Relaxed point defects in Sr5La6Nb4O24 (I41/a)

Each is one defect in a periodic cell, named by the atoms that it adds and removes. Nearby atoms may have rearranged, and its site needn't be the most stable one. Unless it was free, the lattice is the bulk crystal's, which may come from another functional.

One O vacancy (La12Nb8O47Sr10, charge +2), loosely relaxed in r2SCAN:
77
Lattice="-11.6395 0 0 0 -11.6395 0 -5.8197 -5.8197 8.2363" pbc="T T T"
O -4.115 -10.963 0.043
Nb -11.614 -5.805 0.008
Nb -5.858 -0.153 0.014
O -1.282 -4.301 0.13
O -10.175 -1.465 0.109
O -1.392 -1.377 0.294
O -6.753 -10.063 0.49
O -4.718 -7.385 0.458
O -10.13 -4.442 0.453
La -3.417 -3.237 0.539
La -8.255 -2.807 0.779
O -7.164 -6.642 1.18
O -6.715 -12.614 1.505
O -4.902 -4.85 1.471
Sr -2.775 -6.359 1.842
La -11.634 -2.797 1.83
Sr -8.881 -11.142 1.896
O -11.479 -11.404 1.957
Sr -11.621 -8.771 2.037
O -2.539 -8.842 1.986
O -11.781 -6.191 1.962
Sr -2.407 -11.46 2.074
O -8.976 -8.656 2.135
La -6.017 -8.576 2.311
Sr -9.262 -6.068 2.308
O -3.866 -1.895 2.562
O -2.09 -4.196 2.837
O -7.818 -3.951 2.762
O -9.557 -13.326 2.868
O -4.416 -10.147 3.405
O -12.962 -13.36 3.546
O -4.393 -7.275 3.583
La -6.058 -5.329 3.561
O -10.38 -4.071 3.712
La -5.521 -12.148 3.771
O -7.399 -10.198 3.784
Nb -3.005 -8.821 3.972
O -7.417 -7.271 3.971
Nb -2.902 -14.509 4.094
Nb -8.78 -8.729 4.147
O -10.323 -9.988 4.204
O -13.244 -7.421 4.154
Nb -8.817 -14.56 4.255
O -13.299 -10.252 4.414
La -12.082 -5.399 4.37
O -10.197 -7.242 4.518
La -11.401 -12.087 4.633
O -4.478 -4.072 4.615
O -7.146 -13.445 4.673
O -3.81 -13.238 5.32
O -13.542 -15.428 5.559
O -8.065 -4.114 5.631
O -9.73 -13.511 5.655
O -15.115 -8.693 5.861
La -11.693 -8.739 5.89
Sr -15.066 -6.088 5.914
Sr -8.202 -11.42 5.996
O -8.423 -8.864 6.077
O -5.651 -11.232 6.261
O -5.933 -6.093 6.26
La -5.737 -14.581 6.412
Sr -14.724 -11.104 6.417
Sr -5.903 -8.691 6.382
Sr -8.526 -6.38 6.415
O -12.638 -12.561 6.677
O -12.674 -6.359 6.69
O -10.413 -10.754 6.925
La -14.032 -14.301 7.671
O -12.852 -9.984 7.698
O -10.608 -7.602 7.682
O -15.79 -16.148 7.813
La -9.017 -14.682 7.761
O -7.291 -12.932 7.817
O -16.113 -13.12 8.072
Nb -17.336 -17.43 8.213
O -6.871 -15.837 8.169
Nb -11.65 -11.643 8.179

One Sr vacancy (La12Nb8O48Sr9, charge -2), loosely relaxed in r2SCAN:
77
Lattice="-11.6395 0 0 0 -11.6395 0 -5.8197 -5.8197 8.2363" pbc="T T T"
Nb -5.841 -5.808 0.03
O -10.45 -1.574 0.083
O -1.455 -4.479 0.262
O -1.517 -1.453 0.403
O -7.028 -10.059 0.496
O -4.644 -7.427 0.464
O -10.191 -4.413 0.465
La -8.333 -2.582 0.454
La -3.411 -3.197 0.556
O -4.574 -10.768 1.226
O -7.119 -6.746 1.221
O -6.824 -12.611 1.457
O -4.871 -4.929 1.568
Sr -2.684 -6.358 1.814
La -11.71 -2.827 1.838
Sr -8.917 -11.102 1.945
O -11.747 -6.261 1.927
O -11.495 -11.362 1.957
Sr -11.647 -8.769 2.043
Sr -2.373 -11.407 2.197
O -2.514 -8.835 2.176
O -9.099 -8.585 2.185
La -5.746 -8.792 2.264
Sr -9.297 -6 2.294
O -3.841 -1.935 2.55
O -7.799 -3.946 2.646
O -9.576 -13.376 2.73
O -13.722 -4.255 2.997
La -5.515 -12.126 3.543
O -12.986 -13.352 3.581
O -7.24 -10.215 3.64
O -4.28 -7.326 3.694
La -6.041 -5.39 3.663
O -10.395 -4.099 3.724
O -4.19 -10.162 3.966
O -7.132 -7.472 3.956
Nb -2.953 -14.527 4.134
Nb -8.676 -8.717 4.142
Nb -8.764 -2.952 4.081
Nb -14.524 -8.646 4.154
O -12.912 -7.514 4.21
O -9.968 -10.229 4.279
O -7.137 -13.372 4.574
O -13.029 -10.233 4.551
O -10.03 -7.304 4.556
O -4.581 -3.956 4.566
La -11.405 -12.106 4.654
La -12.159 -5.308 4.752
O -3.925 -13.182 5.26
O -7.907 -4.129 5.438
O -9.676 -13.54 5.578
O -13.559 -15.241 5.655
Sr -8.189 -11.415 5.979
La -11.661 -8.734 5.969
O -8.26 -8.846 6.078
O -14.79 -8.69 6.1
Sr -5.69 -8.53 6.126
Sr -14.741 -11.126 6.302
O -5.717 -11.118 6.31
O -6.02 -6.053 6.254
La -5.807 -14.534 6.365
Sr -8.553 -6.342 6.44
O -12.605 -12.55 6.734
O -10.739 -4.852 6.708
O -12.847 -6.704 6.896
O -10.364 -10.721 7.044
La -9.227 -14.835 7.613
La -14.076 -14.237 7.753
O -7.251 -13.071 7.768
O -12.814 -10.025 7.812
O -10.453 -7.405 7.751
O -16.111 -15.94 7.995
O -16.066 -13.02 8.004
O -7.318 -16.152 8.149
Nb -17.444 -11.599 8.226
Nb -17.392 -5.774 8.167
Nb -11.689 -5.833 8.207

One La vacancy (La11Nb8O48Sr10, charge -3), loosely relaxed in r2SCAN:
77
Lattice="-11.6395 0 0 0 -11.6395 0 -5.8197 -5.8197 8.2363" pbc="T T T"
Nb -5.784 -11.622 0.02
Nb -5.859 -5.834 0.025
O -1.512 -4.548 0.178
O -10.121 -1.26 0.155
La -3.484 -3.265 0.343
O -10.307 -4.341 0.435
La -8.166 -2.563 0.376
O -1.329 -1.483 0.422
O -7.016 -10.016 0.556
O -4.628 -7.448 0.555
O -4.575 -10.624 1.293
O -7.061 -6.828 1.304
O -6.726 -12.611 1.51
O -4.907 -4.856 1.514
O -11.524 -11.157 1.909
Sr -8.902 -11.119 1.943
O -11.758 -6.324 1.907
Sr -2.737 -6.349 1.946
La -11.648 -2.916 1.858
Sr -2.385 -11.44 2.137
Sr -9.262 -6.029 2.146
O -2.503 -8.828 2.198
O -9.134 -8.637 2.193
La -5.814 -8.735 2.304
Sr -11.64 -8.739 2.537
O -7.815 -3.87 2.542
O -3.812 -1.978 2.533
O -9.653 -13.33 2.816
O -13.588 -4.172 2.884
La -5.489 -12.093 3.562
La -6.139 -5.381 3.566
O -12.951 -13.32 3.654
O -10.326 -4.148 3.654
O -7.204 -10.152 3.767
O -4.44 -7.308 3.765
O -4.321 -10.077 4.033
O -7.329 -7.386 4.04
Nb -8.752 -2.933 4.042
Nb -2.888 -2.895 4.05
O -9.881 -10.362 4.19
Nb -14.468 -8.763 4.182
Nb -8.816 -8.706 4.179
O -13.404 -7.11 4.195
O -13.151 -10.2 4.403
O -10.137 -7.274 4.4
O -7.139 -13.357 4.52
O -4.498 -4.106 4.521
La -11.386 -12.023 4.798
La -11.918 -5.431 4.785
O -3.888 -13.261 5.251
O -7.755 -4.188 5.264
O -13.626 -15.476 5.613
O -9.661 -13.618 5.586
Sr -8.178 -11.459 5.926
Sr -5.824 -8.727 5.88
Sr -15.106 -6.004 5.936
O -8.375 -8.85 6.125
O -14.916 -8.618 6.122
La -5.813 -14.56 6.315
O -5.715 -11.238 6.269
Sr -8.519 -6.315 6.348
O -5.935 -6.204 6.262
Sr -14.774 -11.143 6.362
O -12.632 -12.645 6.733
O -10.658 -4.814 6.722
O -10.322 -10.987 7.045
O -12.952 -6.475 7.04
O -16.077 -15.965 7.73
La -9.227 -14.786 7.71
La -14.073 -14.315 7.712
O -7.21 -13.131 7.718
O -13.003 -10.275 7.927
O -10.258 -7.165 7.942
O -7.37 -16.221 8.015
O -15.914 -12.87 8.017
Nb -17.436 -17.446 8.222
Nb -5.851 -11.659 8.224

One Nb vacancy (La12Nb7O48Sr10, charge -5), loosely relaxed in r2SCAN:
77
Lattice="-11.6395 0 0 0 -11.6395 0 -5.8197 -5.8197 8.2363" pbc="T T T"
Nb -11.638 -5.821 0.001
Nb -5.821 -5.821 0
O -1.761 -4.902 0.05
Nb -5.822 -0.001 0.002
O -9.977 -1.321 0.15
O -4.609 -7.414 0.422
O -10.549 -4.136 0.396
O -1.579 -1.786 0.4
O -7.03 -10.06 0.458
La -3.338 -3.263 0.601
La -8.148 -2.531 0.671
O -4.495 -10.615 1.065
O -7.056 -6.751 1.245
O -4.849 -4.934 1.52
O -6.608 -12.544 1.61
Sr -11.653 -8.947 1.583
Sr -9.094 -11.053 1.697
Sr -2.676 -6.432 1.84
La -11.453 -2.238 1.792
Sr -2.312 -11.461 1.983
O -11.74 -6.308 1.962
O -2.35 -8.859 2.23
O -9.213 -8.596 2.182
O -11.517 -11.44 2.347
La -5.854 -8.833 2.264
Sr -9.274 -6.021 2.251
O -3.872 -1.921 2.628
O -7.772 -3.954 2.67
O -9.266 -13.184 2.823
O -2.082 -4.209 2.851
O -4.332 -7.375 3.521
O -10.396 -3.89 3.511
O -7.393 -10.241 3.639
La -6.034 -5.488 3.558
O -12.986 -13.369 3.708
La -5.489 -12.213 3.786
O -4.226 -10.215 3.812
O -7.289 -7.437 3.822
Nb -8.73 -8.731 4.12
Nb -2.91 -8.729 4.116
Nb -8.73 -2.91 4.118
Nb -2.911 -2.91 4.118
O -10.172 -10.024 4.415
O -13.233 -7.243 4.426
La -11.969 -5.246 4.451
O -4.474 -4.092 4.526
O -10.067 -7.22 4.597
O -7.064 -13.572 4.727
La -11.426 -11.975 4.676
O -13.127 -10.082 4.717
O -15.376 -13.25 5.384
O -8.197 -4.275 5.416
O -13.587 -15.538 5.608
O -9.688 -13.504 5.567
O -5.945 -6.019 5.888
Sr -8.187 -11.438 5.987
O -15.107 -8.601 6.005
La -11.604 -8.623 5.976
O -8.246 -8.866 6.056
O -5.719 -11.153 6.275
Sr -15.149 -5.996 6.254
La -6.004 -15.225 6.446
Sr -14.782 -11.031 6.396
Sr -8.366 -6.411 6.538
O -10.855 -4.915 6.629
O -12.608 -12.528 6.716
Sr -5.807 -8.512 6.651
O -10.404 -10.708 6.994
O -12.967 -6.844 7.172
La -9.316 -14.929 7.565
La -14.125 -14.197 7.632
O -15.881 -15.673 7.839
O -6.909 -13.321 7.838
O -12.851 -10.046 7.814
O -10.431 -7.396 7.781
O -7.485 -16.139 8.084
O -15.693 -12.555 8.188

One Nb vacancy (La12Nb7O48Sr10, charge -4, atomic moments summing to 0.9 μB), loosely relaxed in r2SCAN:
77
Lattice="-11.6395 0 0 0 -11.6395 0 -5.8197 -5.8197 8.2363" pbc="T T T"
Nb -5.82 -5.821 0.003
Nb -0.001 -5.82 -0.001
Nb -5.82 -0.001 0
O -1.764 -4.906 0.063
O -10.035 -1.291 0.148
O -4.598 -7.411 0.417
O -10.547 -4.127 0.407
O -1.579 -1.793 0.414
O -7.021 -10.06 0.459
La -3.349 -3.258 0.59
La -8.191 -2.538 0.64
O -4.495 -10.632 1.091
O -7.04 -6.739 1.27
O -4.855 -4.929 1.524
O -6.647 -12.552 1.59
Sr -11.651 -8.928 1.6
Sr -9.066 -11.054 1.702
La -11.498 -2.321 1.814
Sr -2.677 -6.402 1.871
Sr -2.328 -11.466 2.008
O -11.74 -6.316 1.956
O -2.383 -8.848 2.213
O -9.193 -8.587 2.178
O -11.508 -11.406 2.295
La -5.846 -8.824 2.259
Sr -9.272 -6.014 2.25
O -7.775 -3.933 2.65
O -3.877 -1.931 2.629
O -9.322 -13.196 2.83
O -2.029 -4.167 2.845
La -6.057 -5.457 3.534
O -10.388 -3.92 3.527
O -7.374 -10.224 3.639
O -4.346 -7.369 3.554
O -13.003 -13.32 3.716
La -5.503 -12.204 3.743
O -4.222 -10.216 3.828
O -7.297 -7.407 3.863
Nb -14.549 -8.729 4.119
Nb -8.731 -8.73 4.118
Nb -8.729 -2.911 4.118
Nb -2.911 -2.91 4.119
O -10.163 -10.058 4.373
O -13.238 -7.242 4.409
La -11.956 -5.259 4.498
O -4.456 -4.138 4.52
O -10.085 -7.236 4.598
O -7.072 -13.54 4.71
La -11.405 -12.005 4.708
O -13.114 -10.092 4.683
O -15.428 -13.292 5.394
O -8.143 -4.268 5.403
O -13.582 -15.527 5.608
O -9.687 -13.525 5.584
O -5.948 -6.054 5.936
Sr -8.187 -11.447 5.988
O -15.076 -8.611 6.027
La -11.615 -8.635 5.975
O -8.269 -8.874 6.058
Sr -15.134 -5.992 6.224
O -5.719 -11.14 6.28
La -5.972 -15.151 6.42
Sr -14.782 -11.057 6.367
Sr -8.384 -6.405 6.535
Sr -5.812 -8.526 6.635
O -10.812 -4.908 6.647
O -12.603 -12.53 6.714
O -10.421 -10.719 6.97
O -12.966 -6.828 7.148
La -9.268 -14.922 7.594
La -14.107 -14.199 7.651
O -15.882 -15.665 7.822
O -6.91 -13.331 7.829
O -12.859 -10.047 7.82
O -10.438 -7.4 7.776
O -7.431 -16.164 8.089
O -15.695 -12.552 8.175

One interstitial O atom (La12Nb8O49Sr10, charge -2), loosely relaxed in r2SCAN:
79
Lattice="-11.6395 0 0 0 -11.6395 0 -5.8197 -5.8197 8.2363" pbc="T T T"
Nb -0.168 -5.762 0.024
Nb -6.077 -5.61 0.1
O -7.967 -4.993 0.082
O -1.878 -4.832 0.089
O -10.019 -1.169 0.123
O -1.263 -1.592 0.255
O -10.651 -4.194 0.396
La -8.125 -2.687 0.444
O -7.046 -10.032 0.482
O -4.653 -7.489 0.53
La -3.611 -3.256 0.563
O -4.556 -10.632 1.217
O -6.753 -12.543 1.488
O -6.93 -6.794 1.54
O -4.836 -5.031 1.621
Sr -11.624 -8.743 1.734
O -11.571 -11.404 1.944
Sr -8.941 -11.145 1.887
Sr -2.771 -6.41 1.918
O -11.812 -6.264 1.945
Sr -9.261 -5.929 2.029
La -11.598 -2.667 1.962
O -9.107 -8.56 2.142
Sr -2.422 -11.444 2.172
O -2.417 -8.903 2.275
La -5.735 -8.736 2.255
O -7.718 -3.864 2.636
O -3.861 -1.978 2.583
O -9.58 -13.299 2.846
O -13.58 -4.159 2.9
La -5.558 -12.127 3.522
La -6.126 -5.456 3.619
O -10.298 -4.103 3.564
O -13.045 -13.302 3.72
O -7.338 -10.209 3.71
O -4.287 -7.375 3.806
O -4.186 -10.253 3.981
Nb -8.727 -8.737 4.068
Nb -2.931 -2.958 4.117
Nb -8.704 -2.941 4.08
O -10.113 -10.165 4.215
Nb -14.475 -8.775 4.204
O -7.201 -7.507 4.186
O -13.163 -7.31 4.376
O -10.087 -7.219 4.482
O -4.457 -4.19 4.547
O -7.151 -13.357 4.584
La -11.925 -5.319 4.609
O -13.059 -10.153 4.735
La -11.414 -12.116 4.865
O -3.961 -13.339 5.298
O -7.803 -4.184 5.349
O -9.683 -13.651 5.587
O -13.631 -15.485 5.657
La -11.446 -8.69 5.914
Sr -8.301 -11.469 5.99
Sr -15.023 -6.05 6.04
O -8.617 -8.886 6.105
O -14.964 -8.671 6.161
Sr -5.885 -8.706 6.184
O -5.875 -6.148 6.245
La -5.838 -14.526 6.337
Sr -14.936 -11.208 6.277
O -5.841 -11.235 6.286
Sr -8.506 -6.333 6.335
O -10.757 -4.788 6.65
O -12.695 -12.627 6.824
O -10.58 -11.034 6.859
O -12.819 -6.734 6.976
La -9.272 -14.792 7.671
La -14.103 -14.23 7.749
O -7.228 -13.286 7.817
O -10.23 -7.125 7.841
O -16.134 -15.888 7.897
O -7.331 -16.215 8.124
O -16.115 -12.933 8.069
O -11.809 -9.324 8.134
Nb -11.62 -17.412 8.199
Nb -5.803 -5.832 8.197

One interstitial O atom (La12Nb8O49Sr10, charge -1, atomic moments summing to 0.9 μB), loosely relaxed in r2SCAN:
79
Lattice="-11.6395 0 0 0 -11.6395 0 -5.8197 -5.8197 8.2363" pbc="T T T"
Nb -0.153 -5.765 0.032
O -1.868 -4.842 0.085
O -10.029 -1.213 0.107
Nb -6.107 -5.731 0.204
O -7.956 -5.008 0.155
O -1.241 -1.62 0.217
O -10.636 -4.198 0.4
La -8.136 -2.694 0.431
O -7.057 -10.053 0.491
O -4.727 -7.455 0.489
La -3.573 -3.262 0.518
O -4.568 -10.651 1.222
O -6.745 -12.596 1.456
O -6.96 -6.836 1.616
O -4.873 -5.022 1.649
Sr -11.634 -8.74 1.761
O -11.565 -11.436 1.944
Sr -8.939 -11.154 1.879
Sr -2.777 -6.395 1.927
O -11.812 -6.265 1.949
La -11.58 -2.639 1.954
Sr -9.282 -5.933 2.076
Sr -2.421 -11.44 2.174
O -2.466 -8.884 2.245
O -9.116 -8.576 2.155
La -5.735 -8.78 2.284
O -3.844 -1.992 2.557
O -7.701 -3.848 2.661
O -9.549 -13.305 2.816
O -13.566 -4.158 2.906
La -5.542 -12.162 3.496
O -10.293 -4.08 3.586
O -13.033 -13.296 3.722
O -7.345 -10.218 3.693
La -6.128 -5.454 3.673
O -4.309 -7.373 3.803
O -4.198 -10.253 3.969
Nb -8.709 -8.747 4.074
Nb -2.939 -2.951 4.099
Nb -8.699 -2.922 4.084
Nb -14.513 -8.774 4.182
O -7.205 -7.513 4.223
O -10.134 -10.157 4.251
O -13.18 -7.296 4.34
O -10.078 -7.2 4.454
O -7.138 -13.343 4.587
La -11.946 -5.271 4.59
O -4.449 -4.177 4.558
O -13.061 -10.143 4.683
La -11.437 -12.1 4.827
O -3.962 -13.312 5.268
O -7.831 -4.146 5.393
O -9.684 -13.57 5.59
O -13.636 -15.471 5.66
La -11.506 -8.57 5.775
Sr -8.25 -11.457 5.966
Sr -15.018 -6.051 6.038
O -8.612 -8.895 6.111
O -14.933 -8.681 6.155
O -5.869 -6.114 6.238
La -5.832 -14.492 6.333
Sr -14.922 -11.205 6.296
O -5.823 -11.227 6.298
Sr -5.881 -8.688 6.286
Sr -8.514 -6.33 6.336
O -10.758 -4.777 6.655
O -12.666 -12.609 6.836
O -10.525 -10.966 6.999
O -12.817 -6.747 6.956
La -9.267 -14.778 7.663
La -14.108 -14.26 7.745
O -7.231 -13.291 7.822
O -10.245 -7.144 7.827
O -16.131 -15.897 7.912
O -11.727 -9.459 7.943
O -7.358 -16.251 8.148
O -16.115 -12.952 8.063
Nb -11.61 -17.414 8.186
Nb -5.804 -5.817 8.191

One interstitial Sr atom (La12Nb8O48Sr11, charge +2), loosely relaxed in r2SCAN:
79
Lattice="-11.6395 0 0 0 -11.6395 0 -5.8197 -5.8197 8.2363" pbc="T T T"
Nb -5.877 -11.657 0.04
O -10.453 -1.511 0.037
Nb -5.779 -5.876 0.052
La -3.148 -3.283 0.318
La -8.506 -2.637 0.325
O -1.533 -1.365 0.345
O -10.116 -4.446 0.362
O -7.043 -10.055 0.487
O -4.636 -7.478 0.513
O -4.618 -10.758 1.288
O -6.945 -12.585 1.449
O -6.983 -6.678 1.424
O -4.739 -4.924 1.473
La -11.657 -2.955 1.844
O -11.52 -11.243 1.887
Sr -8.953 -11.137 1.899
Sr -2.731 -6.381 1.903
O -11.806 -6.195 1.899
Sr -5.815 -2.92 2.073
Sr -2.392 -11.46 2.186
O -2.557 -8.903 2.209
La -5.857 -8.771 2.232
Sr -11.648 -8.741 2.223
O -9.074 -8.61 2.213
Sr -9.27 -6.028 2.162
O -7.858 -3.97 2.582
O -3.849 -13.424 2.66
O -2.101 -4.091 2.68
O -9.691 -13.328 2.841
O -12.935 -13.38 3.614
O -10.37 -4.139 3.603
La -5.501 -11.888 3.823
O -7.451 -10.346 3.765
O -4.2 -7.166 3.77
La -6.157 -5.63 3.754
Nb -2.902 -2.88 4.042
O -4.525 -9.852 4.07
Nb -8.778 -8.78 4.137
Nb -14.522 -8.743 4.133
O -7.145 -7.656 4.122
Nb -8.783 -2.979 4.053
O -13.011 -7.46 4.249
O -10.273 -10.083 4.277
O -7.067 -13.507 4.393
O -4.632 -3.986 4.351
O -13.229 -10.267 4.546
O -10.086 -7.274 4.547
La -11.37 -12.154 4.715
La -11.903 -5.404 4.734
O -7.91 -4.22 5.344
O -15.369 -13.346 5.423
O -13.664 -3.945 5.523
O -9.643 -13.621 5.6
Sr -8.223 -11.526 5.933
Sr -15.091 -6.003 5.94
La -11.655 -8.777 6.047
O -14.813 -8.62 6.145
O -5.685 -11.389 6.183
O -8.485 -8.903 6.154
Sr -5.829 -8.758 6.192
O -5.958 -6.094 6.189
La -5.856 -14.636 6.278
Sr -14.709 -11.164 6.437
Sr -8.567 -6.366 6.407
O -12.617 -12.6 6.791
O -10.657 -4.966 6.75
O -12.884 -6.626 6.891
O -10.363 -10.869 6.968
La -9.255 -14.872 7.639
La -14.108 -14.344 7.568
O -16.021 -16.067 7.749
O -7.269 -13.055 7.766
O -12.728 -10.013 7.909
O -7.259 -16.048 8.019
O -10.603 -7.551 7.974
O -15.966 -12.989 8.098
Nb -5.858 -17.417 8.216
Nb -5.818 -11.742 8.209
O -6.958 -10.114 8.22

One interstitial La atom (La13Nb8O48Sr10, charge +3), loosely relaxed in r2SCAN:
79
Lattice="-11.6395 0 0 0 -11.6395 0 -5.8197 -5.8197 8.2363" pbc="T T T"
Nb -5.857 -11.596 0.015
Nb -5.778 -5.866 0.022
O -1.095 -4.248 0.019
O -10.551 -1.587 0.008
La -3.095 -3.234 0.271
La -8.558 -2.606 0.288
O -1.585 -1.308 0.339
O -10.057 -4.516 0.353
O -7.038 -10.047 0.506
O -4.608 -7.419 0.511
O -4.633 -10.764 1.343
O -7.026 -6.727 1.312
O -6.933 -12.614 1.434
O -4.747 -4.863 1.481
O -11.494 -11.3 1.913
Sr -8.917 -11.131 1.928
Sr -2.718 -6.335 1.923
O -11.777 -6.175 1.912
La -11.648 -2.924 1.876
Sr -11.643 -8.738 2.076
La -5.824 -2.898 2.058
Sr -2.398 -11.458 2.187
O -2.573 -8.88 2.2
La -5.824 -8.738 2.245
O -9.076 -8.595 2.205
Sr -9.241 -6.017 2.195
O -3.868 -13.473 2.645
O -7.763 -4.008 2.664
O -9.629 -13.359 2.789
O -2.012 -4.122 2.804
O -12.949 -13.34 3.6
O -10.322 -4.132 3.613
O -7.421 -10.314 3.771
O -4.204 -7.138 3.774
La -6.122 -5.642 3.826
La -5.487 -11.821 3.851
Nb -14.503 -14.51 4.099
O -4.505 -9.806 4.11
Nb -14.489 -8.715 4.12
Nb -8.795 -8.75 4.127
O -7.156 -7.629 4.097
Nb -8.775 -2.95 4.098
O -13.038 -7.391 4.241
O -10.234 -10.084 4.267
O -7.018 -13.511 4.354
O -4.616 -3.944 4.369
O -13.207 -10.227 4.548
O -10.082 -7.252 4.568
La -11.375 -12.102 4.695
La -11.912 -5.364 4.701
O -15.336 -13.286 5.416
O -7.933 -4.132 5.454
O -13.648 -15.528 5.589
O -9.628 -13.562 5.583
Sr -8.217 -11.482 5.933
Sr -15.06 -5.972 5.942
La -11.659 -8.734 6.035
O -5.677 -11.38 6.2
O -8.463 -8.875 6.153
Sr -5.823 -8.73 6.178
O -14.774 -8.588 6.154
O -5.962 -6.058 6.196
La -5.808 -14.566 6.321
Sr -14.699 -11.127 6.425
Sr -8.567 -6.329 6.409
O -12.614 -12.538 6.763
O -10.644 -4.919 6.773
O -10.381 -10.836 6.941
O -12.857 -6.591 6.879
La -9.191 -14.818 7.658
La -14.089 -14.279 7.653
O -15.973 -16.113 7.795
O -7.302 -12.995 7.785
O -12.682 -9.936 7.986
O -10.611 -7.535 7.997
O -7.176 -15.964 8.096
O -16.098 -13.135 8.087
Nb -5.837 -17.399 8.23
Nb -17.443 -11.713 8.23

One interstitial Nb atom (La12Nb9O48Sr10, charge +5), loosely relaxed in r2SCAN:
79
Lattice="-11.6395 0 0 0 -11.6395 0 -5.8197 -5.8197 8.2363" pbc="T T T"
Nb -0.026 -11.588 0.006
Nb -11.611 -5.874 0.004
O -1.224 -4.329 0.025
O -10.392 -1.476 0.047
La -8.422 -2.665 0.35
O -10.148 -4.443 0.372
La -3.21 -3.169 0.362
O -1.479 -1.374 0.367
O -7.042 -10.157 0.517
O -4.593 -7.311 0.516
O -4.694 -10.846 1.417
O -6.948 -6.631 1.401
O -5.125 -4.399 1.583
O -6.533 -1.426 1.579
La -11.639 -2.92 1.75
Sr -8.912 -11.163 1.846
Sr -2.72 -6.309 1.852
O -11.488 -11.298 1.951
O -11.787 -6.143 1.957
Sr -2.42 -11.421 2.148
Sr -11.642 -8.732 2.149
Sr -9.211 -6.043 2.146
O -2.623 -8.828 2.181
La -5.81 -8.733 2.159
O -9.036 -8.645 2.18
O -7.584 -3.914 2.619
Nb -5.819 -2.909 2.589
O -4.069 -1.902 2.613
O -2.126 -4.08 2.702
O -9.579 -13.357 2.76
O -13.043 -13.34 3.566
O -10.228 -4.134 3.57
La -5.541 -11.699 3.848
O -7.534 -10.439 3.78
O -4.11 -7.022 3.775
La -6.087 -5.768 3.837
Nb -14.489 -14.535 4.104
O -4.59 -9.68 4.079
Nb -8.769 -8.769 4.129
Nb -14.507 -8.704 4.133
O -7.059 -7.775 4.073
Nb -8.784 -2.926 4.109
O -6.847 -13.635 4.242
O -4.803 -3.824 4.245
O -10.326 -10.02 4.345
O -12.956 -7.448 4.334
O -13.291 -10.285 4.444
La -11.381 -12.075 4.517
O -9.997 -7.187 4.451
La -11.87 -5.41 4.537
O -15.332 -13.373 5.444
O -9.567 -13.461 5.52
O -7.968 -4.077 5.475
O -13.705 -4.002 5.503
La -11.634 -8.734 6.031
Sr -8.238 -11.389 6.064
O -8.457 -8.847 6.114
O -14.817 -8.62 6.117
Sr -15.039 -6.076 6.058
O -5.683 -11.383 6.218
Sr -5.819 -8.733 6.231
O -5.955 -6.067 6.217
La -5.823 -14.559 6.352
Sr -14.716 -11.164 6.384
Sr -8.559 -6.311 6.382
O -12.538 -12.636 6.744
O -10.73 -4.837 6.755
O -10.27 -10.707 7.247
O -12.998 -6.75 7.23
La -9.165 -14.732 7.637
La -14.106 -14.379 7.648
O -12.846 -10.094 7.678
O -10.43 -7.378 7.693
O -16.019 -16.04 7.793
O -7.251 -13.054 7.806
O -7.266 -16.053 8.118
O -15.998 -13.036 8.121
Nb -11.707 -11.663 8.18
Nb -11.568 -5.812 8.187

One interstitial Nb atom (La12Nb9O48Sr10, charge +4, atomic moments summing to 0.9 μB), loosely relaxed in r2SCAN:
79
Lattice="-11.6395 0 0 0 -11.6395 0 -5.8197 -5.8197 8.2363" pbc="T T T"
Nb -0.021 -11.579 -0.001
O -1.244 -4.355 0.035
O -10.371 -1.451 0.053
O -10.165 -4.438 0.365
La -3.216 -3.172 0.387
La -8.413 -2.66 0.371
O -1.461 -1.38 0.359
O -7.044 -10.15 0.514
O -4.595 -7.322 0.518
O -4.682 -10.831 1.412
O -6.953 -6.634 1.411
O -5.061 -4.489 1.612
O -6.593 -1.331 1.604
La -11.638 -2.919 1.763
O -11.489 -11.268 1.936
Sr -8.903 -11.164 1.859
Sr -2.728 -6.309 1.862
O -11.785 -6.181 1.942
Sr -2.408 -11.43 2.149
O -2.615 -8.829 2.184
Sr -11.642 -8.732 2.178
La -5.819 -8.733 2.181
O -9.041 -8.646 2.186
Sr -9.222 -6.037 2.151
Nb -5.825 -2.907 2.521
O -7.694 -3.905 2.565
O -3.958 -1.909 2.562
O -9.652 -13.327 2.81
O -2.026 -4.121 2.77
O -13.017 -13.335 3.563
O -10.264 -4.137 3.569
La -5.513 -11.76 3.833
O -7.504 -10.417 3.776
O -4.14 -7.043 3.77
La -6.114 -5.707 3.821
O -4.586 -9.712 4.075
Nb -8.76 -8.769 4.133
Nb -14.518 -8.706 4.134
O -7.07 -7.74 4.074
Nb -14.502 -2.883 4.075
Nb -8.78 -2.941 4.082
O -6.888 -13.628 4.24
O -4.763 -3.826 4.245
O -10.311 -10.033 4.346
O -12.974 -7.438 4.33
La -11.366 -12.1 4.538
O -13.285 -10.274 4.453
O -10.008 -7.201 4.461
La -11.903 -5.385 4.556
O -15.311 -13.353 5.438
O -9.562 -13.479 5.537
O -7.976 -4.104 5.45
O -13.717 -3.985 5.523
La -11.632 -8.729 6.024
Sr -15.05 -6.069 6.044
Sr -8.228 -11.402 6.051
O -8.445 -8.851 6.116
O -14.831 -8.621 6.116
O -5.681 -11.393 6.212
Sr -5.82 -8.732 6.218
O -5.954 -6.061 6.211
La -5.83 -14.556 6.325
Sr -14.709 -11.152 6.399
Sr -8.565 -6.321 6.39
O -12.533 -12.614 6.761
O -10.734 -4.852 6.766
O -10.266 -10.707 7.234
O -12.997 -6.751 7.207
La -9.176 -14.739 7.622
La -14.09 -14.366 7.629
O -12.828 -10.073 7.697
O -10.443 -7.397 7.715
O -16.023 -16.025 7.776
O -7.249 -13.067 7.792
O -7.278 -16.063 8.099
O -15.985 -13.027 8.107
Nb -17.434 -11.704 8.235
Nb -11.687 -11.65 8.211
Nb -11.586 -5.819 8.21
